Relaxed structures: Fm-3m TiN(100) on Pnnm NiSb2(101)

9 cells of TiN(100) on 2 of NiSb2(101), with [01-1] along [1-1-1]; the film is strained by +1.5% and −0.9% in the plane and +0.1% along its normal. The learned potential PET-MAD placed the film on the substrate, for up to three pairs of terminations. DFT then relaxed up to 6 Å on each side of the interface, with the rest of the substrate held and the rest of the film rigid, and the same atoms of each slab alone.

The interface (54 N, 16 Ni, 32 Sb and 54 Ti atoms), relaxed in r2SCAN+rVV10:
156
Lattice="6.2945 6.4464 0 -6.2945 6.4464 0 0 0 38.4" pbc="T T F"
Sb 0.939 2.286 7.355
Sb -4.085 5.511 7.362
Sb 2.21 5.511 7.362
Sb 0.939 8.732 7.355
Ni 0.052 0.081 8.147
Ni 0.052 6.528 8.147
Ni -3.2 3.307 8.152
Ni 3.094 3.307 8.152
Sb -0.86 4.196 8.533
Sb -2.284 7.424 8.532
Sb 4.01 7.424 8.532
Sb -0.86 10.643 8.533
Sb 2.241 3.59 10.428
Sb -5.391 6.813 10.426
Sb 0.903 6.813 10.426
Sb 2.241 10.037 10.428
Ni -0.02 4.512 11.016
Ni -3.13 7.738 11.016
Ni 3.165 7.738 11.016
Ni -0.02 10.959 11.016
Sb -0.889 2.211 11.708
Sb -2.261 5.435 11.707
Sb 4.034 5.435 11.707
Sb -0.889 8.658 11.708
Sb 0.853 4.592 13.449
Sb -4.003 7.814 13.433
Sb 2.278 7.818 13.434
Sb 0.882 11.044 13.431
Ni 0.027 2.264 14.117
Ni 3.12 5.503 14.089
Ni 0.027 8.749 14.112
Ni -3.156 5.514 14.151
Sb -2.221 3.215 14.719
Sb 5.378 6.418 14.697
Sb -2.241 9.664 14.725
Sb -0.899 6.467 14.768
Sb 0.932 2.459 16.605
Sb 2.268 5.66 16.578
Sb 0.883 8.915 16.642
Sb -4.032 5.722 16.708
Ni -0.047 0.207 17.008
Ni -3.112 3.418 17.01
Ni 3.213 3.369 17.066
Ni -0.012 6.568 17.089
Sb -0.856 4.307 17.723
Sb -2.152 7.633 17.732
Sb 3.99 7.604 17.685
Sb -0.937 10.897 17.692
N 1.01 3.128 20.444
N 3.096 5.283 20.431
N 1.007 7.437 20.422
Ti -1.092 3.169 20.487
N -1.12 5.32 20.52
Ti 1.002 5.296 20.5
Ti -5.307 7.436 20.54
N -3.242 7.417 20.497
Ti -1.09 7.422 20.49
Ti 3.112 7.43 20.472
N 5.229 7.435 20.488
N -1.092 9.548 20.497
Ti -3.205 9.589 20.484
Ti 1.01 9.565 20.535
N 3.091 9.596 20.47
Ti -1.076 11.713 20.48
N 1.014 11.726 20.462
Ti -3.218 5.275 20.552
N -1.091 3.139 22.523
N -3.207 5.28 22.533
N 1.01 5.285 22.509
N -5.293 7.434 22.531
N -1.093 7.431 22.535
N 3.094 7.427 22.524
N -3.204 9.587 22.509
N 1.008 9.575 22.521
N -1.096 11.724 22.528
Ti 0.993 3.14 22.569
Ti -1.099 5.286 22.581
Ti 3.122 5.288 22.564
Ti -3.172 7.446 22.576
Ti 1.001 7.424 22.578
Ti 5.178 7.429 22.577
Ti -1.108 9.58 22.572
Ti 3.122 9.56 22.583
Ti 0.977 11.728 22.584
Ti -3.193 5.284 24.649
Ti 1 5.286 24.644
Ti 3.104 7.432 24.649
Ti -3.192 9.576 24.644
Ti 1.001 9.575 24.645
Ti -1.096 11.729 24.65
Ti -1.095 3.134 24.65
N 1.004 3.136 24.677
N -1.094 5.282 24.683
N 3.098 5.28 24.674
Ti -5.294 7.43 24.651
N -3.199 7.431 24.68
Ti -1.098 7.431 24.655
N 1.004 7.431 24.679
N 5.201 7.432 24.68
N -1.096 9.578 24.679
N 3.099 9.58 24.681
N 1.004 11.726 24.682
N -1.095 3.133 26.744
N -3.193 5.282 26.744
N 1.003 5.282 26.744
N -5.291 7.43 26.744
N -1.095 7.43 26.744
N 3.102 7.43 26.744
N -3.193 9.579 26.744
N 1.003 9.579 26.744
N -1.095 11.728 26.744
Ti 1.002 3.134 26.774
Ti -1.096 5.282 26.774
Ti 3.1 5.282 26.774
Ti -3.195 7.431 26.774
Ti 1.002 7.431 26.774
Ti 5.198 7.431 26.774
Ti -1.096 9.58 26.774
Ti 3.1 9.58 26.774
Ti 1.002 11.729 26.774
Ti -1.097 3.132 28.852
N 1.003 3.131 28.872
Ti -3.195 5.28 28.852
N -1.095 5.28 28.872
Ti 1.001 5.28 28.852
N 3.101 5.28 28.872
Ti -5.293 7.429 28.852
N -3.193 7.429 28.872
Ti -1.097 7.429 28.852
N 1.003 7.429 28.872
Ti 3.1 7.429 28.852
N 5.199 7.429 28.872
Ti -3.195 9.578 28.852
N -1.095 9.578 28.872
Ti 1.001 9.578 28.852
N 3.101 9.578 28.872
Ti -1.097 11.727 28.852
N 1.003 11.727 28.872
Ti 1.003 3.131 30.85
Ti -1.095 5.279 30.85
Ti 3.102 5.279 30.85
Ti -3.193 7.428 30.85
Ti 1.004 7.428 30.85
Ti 5.2 7.428 30.85
Ti -1.095 9.577 30.85
Ti 3.102 9.577 30.85
Ti 1.003 11.726 30.85
N -1.094 3.134 31.029
N -3.192 5.283 31.029
N 1.004 5.283 31.029
N -5.29 7.431 31.029
N -1.094 7.431 31.029
N 3.102 7.431 31.029
N -3.192 9.58 31.029
N 1.004 9.58 31.029
N -1.094 11.729 31.029

The strained slab of Fm-3m TiN(100) alone (54 N and 54 Ti atoms), relaxed in r2SCAN+rVV10:
108
Lattice="6.2945 6.4464 0 -6.2945 6.4464 0 0 0 24" pbc="T T F"
N 1.011 3.125 6.704
N -1.087 5.274 6.704
N 3.109 5.274 6.704
N -3.185 7.422 6.704
N 1.011 7.422 6.704
N 5.207 7.422 6.704
N -1.087 9.571 6.704
N 3.109 9.571 6.704
N 1.011 11.72 6.704
Ti -1.087 3.125 6.871
Ti -3.185 5.273 6.871
Ti 1.011 5.274 6.871
Ti -5.284 7.422 6.871
Ti -1.087 7.423 6.871
Ti 3.109 7.422 6.871
Ti -3.186 9.572 6.871
Ti 1.011 9.571 6.871
Ti -1.087 11.72 6.871
N -1.087 3.125 8.835
N -3.185 5.274 8.835
N 1.011 5.274 8.835
N -5.284 7.423 8.835
N -1.087 7.423 8.835
N 3.109 7.423 8.835
N -3.185 9.572 8.835
N 1.011 9.572 8.835
N -1.087 11.72 8.835
Ti 1.011 3.125 8.896
Ti -1.088 5.274 8.896
Ti 3.109 5.274 8.897
Ti -3.185 7.422 8.896
Ti 1.011 7.422 8.896
Ti 5.207 7.422 8.897
Ti -1.087 9.571 8.896
Ti 3.109 9.571 8.896
Ti 1.011 11.721 8.896
Ti -1.087 3.125 10.938
Ti -3.185 5.274 10.938
Ti 1.011 5.274 10.938
Ti -5.283 7.423 10.938
Ti -1.087 7.423 10.938
Ti 3.109 7.423 10.938
Ti -3.185 9.571 10.938
Ti 1.011 9.571 10.938
Ti -1.087 11.72 10.938
N 1.011 3.125 10.983
N -1.087 5.274 10.983
N 3.109 5.274 10.983
N -3.185 7.423 10.983
N 1.011 7.423 10.983
N 5.207 7.423 10.983
N -1.087 9.571 10.983
N 3.109 9.571 10.983
N 1.011 11.72 10.983
N -1.086 3.124 13.043
N -3.184 5.273 13.043
N 1.012 5.273 13.043
N -5.282 7.422 13.043
N -1.086 7.422 13.043
N 3.11 7.422 13.043
N -3.184 9.571 13.043
N 1.012 9.571 13.043
N -1.086 11.72 13.043
Ti 1.01 3.125 13.072
Ti -1.088 5.274 13.072
Ti 3.109 5.274 13.072
Ti -3.186 7.423 13.072
Ti 1.01 7.423 13.072
Ti 5.207 7.423 13.072
Ti -1.088 9.572 13.072
Ti 3.109 9.572 13.072
Ti 1.01 11.72 13.072
Ti -1.088 3.123 15.151
N 1.012 3.123 15.171
Ti -3.186 5.272 15.151
N -1.087 5.272 15.171
Ti 1.01 5.272 15.151
N 3.11 5.272 15.171
Ti -5.284 7.421 15.151
N -3.185 7.421 15.171
Ti -1.088 7.421 15.151
N 1.012 7.421 15.171
Ti 3.108 7.421 15.151
N 5.208 7.421 15.171
Ti -3.186 9.57 15.151
N -1.087 9.569 15.171
Ti 1.01 9.57 15.151
N 3.11 9.569 15.171
Ti -1.088 11.718 15.151
N 1.012 11.718 15.171
Ti 1.012 3.122 17.149
Ti -1.086 5.271 17.149
Ti 3.11 5.271 17.149
Ti -3.184 7.42 17.149
Ti 1.012 7.42 17.149
Ti 5.208 7.42 17.149
Ti -1.086 9.569 17.149
Ti 3.11 9.569 17.149
Ti 1.012 11.717 17.149
N -1.085 3.125 17.328
N -3.183 5.274 17.328
N 1.013 5.274 17.328
N -5.282 7.423 17.328
N -1.085 7.423 17.328
N 3.111 7.423 17.328
N -3.183 9.572 17.328
N 1.013 9.572 17.328
N -1.085 11.721 17.328
